Relaxed structures from a DFT study of these cases:
- Pt on Si's site in NiSi (Pnma)
- Pt on Ni's site in NiSi (Pnma)

They can include metastable forms and reference structures, such as a clean host or a free molecule. Learned potentials proposed many of the starting structures, and made any amorphous part.

A periodic cell (Ni95PtSi96), relaxed in r2SCAN:
192
Lattice="-10.2237 10.0283 0 10.2237 10.0283 0 0 -10.0283 -11.1466" pbc="T T T"
Si 0.904 -5.854 -10.68
Si -4.199 -2.507 -10.684
Si 0.904 -2.507 -10.673
Si -9.31 0.835 -10.682
Si -4.196 0.835 -10.682
Si 0.904 0.839 -10.68
Si 6.033 0.839 -10.684
Si -4.19 4.175 -10.684
Si 0.914 4.179 -10.682
Si 6.027 4.179 -10.682
Si 0.916 7.521 -10.682
Si 6.077 -2.507 -10.572
Ni -2.596 -4.177 -10.093
Ni 2.498 -4.187 -10.075
Ni -7.706 -0.835 -10.093
Ni -2.596 -0.837 -10.093
Ni 2.498 -0.827 -10.075
Ni 7.638 -0.821 -10.083
Ni -7.71 2.506 -10.092
Ni -2.595 2.506 -10.093
Ni 2.514 2.508 -10.092
Ni 7.629 2.508 -10.093
Ni -2.586 5.835 -10.083
Ni 2.517 5.849 -10.093
Ni -0.04 -7.524 -9.412
Ni -0.044 -4.181 -9.41
Ni -5.151 -0.836 -9.415
Ni -0.044 -0.834 -9.41
Ni 5.072 -0.817 -9.389
Ni -5.151 2.508 -9.413
Ni -0.04 2.509 -9.412
Ni 5.073 2.507 -9.413
Ni -5.152 5.831 -9.389
Ni 5.072 5.85 -9.415
Ni -0.037 5.85 -9.412
Ni -0.037 9.192 -9.412
Si -1.642 -5.85 -8.825
Si -1.642 -2.507 -8.824
Si 3.471 -2.507 -8.827
Si -6.755 0.836 -8.824
Si -1.642 0.835 -8.825
Si 3.462 0.846 -8.808
Si 8.585 0.842 -8.817
Si -6.761 4.168 -8.808
Si -1.639 4.172 -8.817
Si 3.469 4.178 -8.824
Si -1.638 7.521 -8.823
Si 3.469 7.521 -8.826
Si 1.638 -4.182 -7.887
Si -3.472 -0.836 -7.897
Si 1.638 -0.832 -7.887
Si -8.585 2.506 -7.895
Si -3.468 2.506 -7.897
Si 1.639 2.508 -7.895
Si 6.755 2.509 -7.897
Si -3.464 5.842 -7.883
Si 1.642 5.85 -7.896
Si 6.752 5.85 -7.897
Si -3.464 9.2 -7.883
Si 1.642 9.193 -7.896
Ni 0.039 -5.852 -7.306
Ni 0.041 -2.507 -7.309
Ni -5.072 0.839 -7.313
Ni 0.039 0.838 -7.306
Ni 5.152 0.84 -7.303
Ni -5.072 4.174 -7.303
Ni 0.041 4.179 -7.307
Ni 5.152 4.175 -7.313
Ni -5.074 7.521 -7.305
Ni 0.04 7.521 -7.307
Ni 5.149 7.521 -7.313
Ni 0.041 10.863 -7.307
Ni -2.514 -2.507 -6.63
Ni 2.598 -2.507 -6.628
Ni -2.514 0.835 -6.63
Ni 2.595 0.84 -6.62
Ni -7.629 4.174 -6.62
Ni -2.514 4.172 -6.622
Ni 2.594 4.176 -6.629
Ni 7.71 4.18 -6.63
Ni -2.518 7.521 -6.627
Ni 2.593 7.521 -6.628
Ni -2.514 10.87 -6.622
Ni 2.594 10.867 -6.629
Si -0.906 -4.178 -6.043
Si -0.906 -0.836 -6.043
Si 4.198 -0.835 -6.038
Si -6.026 2.506 -6.035
Si -0.913 2.506 -6.038
Si 4.198 2.509 -6.035
Si -6.026 5.849 -6.038
Si -0.917 5.849 -6.04
Si 4.197 5.845 -6.045
Si -0.917 9.193 -6.04
Si 4.197 9.197 -6.045
Si -0.913 12.536 -6.038
Si 0.919 -2.507 -5.113
Si -4.193 0.844 -5.12
Si 0.915 0.837 -5.109
Si -4.198 4.179 -5.11
Si 0.907 4.174 -5.115
Si 6.03 4.171 -5.12
Si -4.199 7.521 -5.109
Si 0.911 7.521 -5.113
Si 6.026 7.521 -5.122
Si -4.198 10.864 -5.11
Si 0.907 10.869 -5.115
Si 0.915 14.205 -5.109
Ni -2.585 -0.835 -4.533
Ni 2.519 -0.835 -4.519
Ni -2.593 2.51 -4.522
Ni 2.517 2.508 -4.52
Ni -7.705 5.849 -4.519
Ni 2.505 5.824 -4.534
Ni 7.638 5.849 -4.533
Ni -2.596 5.85 -4.521
Ni -2.596 9.192 -4.521
Ni 2.505 9.218 -4.534
Ni -2.593 12.532 -4.522
Ni 2.517 12.535 -4.52
Ni 5.076 5.826 -3.866
Ni 5.076 9.216 -3.866
Ni -0.031 -0.837 -3.844
Ni -5.148 2.509 -3.842
Ni -0.039 2.51 -3.841
Ni 5.075 2.505 -3.842
Ni -5.151 5.848 -3.84
Ni -0.045 5.849 -3.844
Ni -5.151 9.194 -3.84
Ni -0.045 9.194 -3.844
Ni -0.039 12.533 -3.841
Ni -0.031 15.88 -3.844
Si -1.626 0.844 -3.263
Si 3.471 0.837 -3.251
Si -6.753 4.177 -3.251
Si -1.642 4.181 -3.251
Si -6.752 7.521 -3.251
Si -1.643 7.521 -3.251
Si 3.394 7.521 -3.324
Si 8.593 7.521 -3.257
Si -1.642 10.862 -3.251
Si -1.626 14.198 -3.263
Si 3.47 4.173 -3.247
Si 3.47 10.869 -3.247
Si 6.804 5.809 -2.362
Si 6.804 9.234 -2.362
Si -3.463 2.514 -2.327
Si 1.64 2.503 -2.326
Si 1.631 5.841 -2.325
Si -3.472 5.851 -2.323
Si -8.58 9.191 -2.323
Si -3.472 9.192 -2.323
Si 1.631 9.201 -2.325
Si -3.463 12.529 -2.327
Si 1.64 12.539 -2.326
Si 1.643 15.88 -2.323
Ni 0.042 0.836 -1.733
Ni -5.073 4.176 -1.734
Ni 0.035 4.176 -1.733
Ni 5.157 4.152 -1.737
Ni -5.073 7.521 -1.733
Ni 0.035 7.521 -1.733
Pt 5.127 7.521 -1.718
Ni -5.073 10.866 -1.734
Ni 0.035 10.866 -1.733
Ni 5.157 10.89 -1.737
Ni 0.042 14.206 -1.733
Ni 0.042 17.55 -1.733
Ni -2.516 4.181 -1.053
Ni 2.583 4.17 -1.053
Ni -7.626 7.521 -1.053
Ni -2.518 7.521 -1.054
Ni -7.63 10.862 -1.054
Ni -2.516 10.861 -1.053
Ni 2.583 10.872 -1.053
Ni 7.715 10.871 -1.054
Ni -2.509 14.2 -1.054
Ni 2.594 14.209 -1.054
Ni 2.553 7.521 -1.048
Ni 7.73 7.521 -1.043
Si -0.913 2.507 -0.463
Si -6.025 5.849 -0.464
Si -0.916 5.85 -0.462
Si -6.025 9.194 -0.464
Si -0.916 9.193 -0.462
Si 9.312 9.194 -0.462
Si -6.029 12.528 -0.459
Si -0.913 12.536 -0.463
Si 4.195 12.543 -0.459
Si -0.912 15.877 -0.462
Si 4.172 5.764 -0.403
Si 4.172 9.279 -0.403

A periodic cell (Ni96PtSi95), relaxed in r2SCAN:
192
Lattice="-10.2237 10.0283 0 10.2237 10.0283 0 0 -10.0283 -11.1466" pbc="T T T"
Si 0.91 -5.861 -10.672
Si -4.188 -2.507 -10.678
Si 0.926 -2.507 -10.684
Si 6.024 -2.507 -10.697
Si -9.315 0.826 -10.677
Si -4.191 0.838 -10.687
Si 0.91 0.847 -10.672
Si 6.018 0.85 -10.674
Si -4.205 4.164 -10.674
Si 0.909 4.188 -10.677
Si 6.033 4.176 -10.687
Si 0.895 7.521 -10.717
Ni -2.585 -4.184 -10.11
Ni 2.523 -4.186 -10.098
Ni -7.718 -0.841 -10.108
Ni -2.585 -0.83 -10.11
Ni 2.523 -0.828 -10.098
Ni 7.619 -0.835 -10.097
Ni -7.713 2.488 -10.078
Ni -2.595 2.505 -10.089
Ni 2.511 2.526 -10.078
Ni 7.629 2.509 -10.089
Ni -2.604 5.849 -10.097
Ni 2.506 5.855 -10.108
Ni -0.035 -7.531 -9.405
Ni -0.029 -4.181 -9.421
Ni -5.146 -0.823 -9.435
Ni -0.029 -0.833 -9.421
Ni 5.074 -0.835 -9.417
Ni -5.156 2.489 -9.4
Ni -0.035 2.517 -9.405
Ni 5.068 2.525 -9.4
Ni -5.15 5.849 -9.417
Ni 5.078 5.837 -9.435
Ni -0.049 5.862 -9.421
Ni -0.049 9.181 -9.421
Si -1.618 -2.507 -8.851
Si 3.448 7.521 -8.851
Si -1.638 -5.848 -8.826
Si 3.477 -2.507 -8.837
Si -6.755 0.812 -8.811
Si -1.638 0.834 -8.826
Si 3.474 0.844 -8.827
Si 8.578 0.835 -8.826
Si -6.75 4.17 -8.827
Si -1.646 4.18 -8.826
Si 3.469 4.202 -8.811
Si -1.653 7.521 -8.827
Si 1.652 -4.185 -7.903
Si -3.468 -0.857 -7.901
Si 1.652 -0.829 -7.903
Si -8.573 2.483 -7.88
Si -3.477 2.492 -7.894
Si 1.651 2.531 -7.88
Si 6.746 2.522 -7.894
Si -3.474 5.846 -7.897
Si 1.635 5.861 -7.904
Si 6.756 5.872 -7.901
Si -3.474 9.197 -7.897
Si 1.635 9.181 -7.904
Ni 5.121 7.521 -7.445
Ni 0.054 -5.861 -7.318
Ni 0.076 -2.507 -7.32
Ni -5.074 0.796 -7.296
Ni 0.054 0.847 -7.318
Ni 5.151 0.843 -7.306
Ni -5.073 4.171 -7.306
Ni 0.036 4.188 -7.31
Ni 5.15 4.218 -7.296
Ni -5.073 7.521 -7.307
Ni 0.03 7.521 -7.306
Ni 0.036 10.854 -7.31
Ni -2.427 -2.507 -6.724
Ni 2.606 -2.507 -6.636
Ni -2.509 0.838 -6.643
Ni 2.604 0.841 -6.631
Ni -7.62 4.173 -6.631
Ni -2.522 4.169 -6.63
Ni 2.612 4.218 -6.622
Ni 7.715 4.176 -6.643
Ni -2.52 7.521 -6.629
Ni 2.596 7.521 -6.631
Ni 2.612 10.825 -6.622
Ni -2.522 10.874 -6.63
Si -0.898 -4.183 -6.056
Si -0.898 -0.832 -6.056
Si 4.202 -0.832 -6.041
Si -6.027 2.486 -6.047
Si -0.906 2.51 -6.041
Si 4.197 2.528 -6.047
Si -6.022 5.846 -6.041
Si -0.92 5.849 -6.037
Si -0.92 9.193 -6.037
Si -0.906 12.533 -6.041
Si 4.298 5.951 -5.945
Si 4.298 9.091 -5.945
Si 0.928 -2.507 -5.118
Si -4.201 0.809 -5.114
Si 0.914 0.833 -5.118
Si -4.199 4.162 -5.109
Si 0.92 4.183 -5.118
Si 6.023 4.206 -5.114
Si -4.196 7.521 -5.108
Si 0.924 7.521 -5.109
Si -4.199 10.88 -5.109
Si 0.92 10.859 -5.118
Si 0.914 14.21 -5.118
Pt 5.964 7.521 -5.01
Ni 2.524 -0.833 -4.524
Ni -2.515 -0.686 -4.511
Ni -2.591 2.497 -4.522
Ni 2.513 2.494 -4.528
Ni 7.708 5.7 -4.511
Ni -7.7 5.847 -4.524
Ni -2.596 5.843 -4.52
Ni 2.499 5.839 -4.515
Ni -2.596 9.2 -4.52
Ni 2.499 9.203 -4.515
Ni -2.591 12.545 -4.522
Ni 2.513 12.549 -4.528
Ni -0.021 -0.844 -3.853
Ni -0.021 15.887 -3.853
Ni -5.15 2.492 -3.842
Ni -0.034 2.511 -3.844
Ni 5.074 2.523 -3.842
Ni -5.147 5.843 -3.843
Ni -0.04 5.849 -3.84
Ni -5.147 9.199 -3.843
Ni -0.04 9.193 -3.84
Ni -0.034 12.531 -3.844
Ni 4.944 5.657 -3.684
Ni 4.944 9.385 -3.684
Si 8.491 7.521 -3.364
Si 3.473 0.836 -3.25
Si -6.751 4.178 -3.25
Si -1.637 4.172 -3.252
Si -6.745 7.521 -3.254
Si -1.639 7.521 -3.254
Si 3.518 7.521 -3.295
Si -1.637 10.87 -3.252
Si -1.614 0.867 -3.216
Si 3.411 4.12 -3.208
Si 3.411 10.923 -3.208
Si -1.614 14.175 -3.216
Si 6.742 5.827 -2.37
Si 6.742 9.216 -2.37
Si -3.466 2.507 -2.32
Si 1.632 2.49 -2.314
Si -3.468 5.847 -2.323
Si 1.646 5.854 -2.321
Si -8.59 9.177 -2.33
Si -3.468 9.195 -2.323
Si 1.646 9.188 -2.321
Si -3.466 12.536 -2.32
Si 1.632 12.552 -2.314
Si 1.634 15.894 -2.33
Ni -0.01 17.55 -1.773
Ni 0.048 0.829 -1.721
Ni 5.137 4.12 -1.688
Ni -5.072 4.176 -1.736
Ni 0.04 4.172 -1.729
Ni -5.066 7.521 -1.735
Ni 0.044 7.521 -1.734
Ni 5.144 7.521 -1.732
Ni -5.072 10.866 -1.736
Ni 0.04 10.871 -1.729
Ni 5.137 10.923 -1.688
Ni 0.048 14.213 -1.721
Ni -2.513 4.178 -1.058
Ni -7.627 7.521 -1.06
Ni -2.515 7.521 -1.059
Ni 2.6 7.521 -1.055
Ni 7.683 7.521 -1.096
Ni -7.635 10.845 -1.054
Ni -2.513 10.864 -1.058
Ni 2.589 14.226 -1.054
Ni 2.582 4.165 -1.036
Ni 2.582 10.878 -1.036
Ni 7.707 10.866 -1.04
Ni -2.517 14.205 -1.04
Si -0.915 2.504 -0.454
Si -0.904 5.848 -0.47
Si 4.199 5.838 -0.479
Si -6.021 5.851 -0.466
Si -6.021 9.192 -0.466
Si -0.904 9.194 -0.47
Si 4.199 9.204 -0.479
Si 9.29 9.179 -0.477
Si -0.915 12.538 -0.454
Si -0.934 15.891 -0.477
Si -6.039 12.507 -0.44
Si 4.185 12.563 -0.44
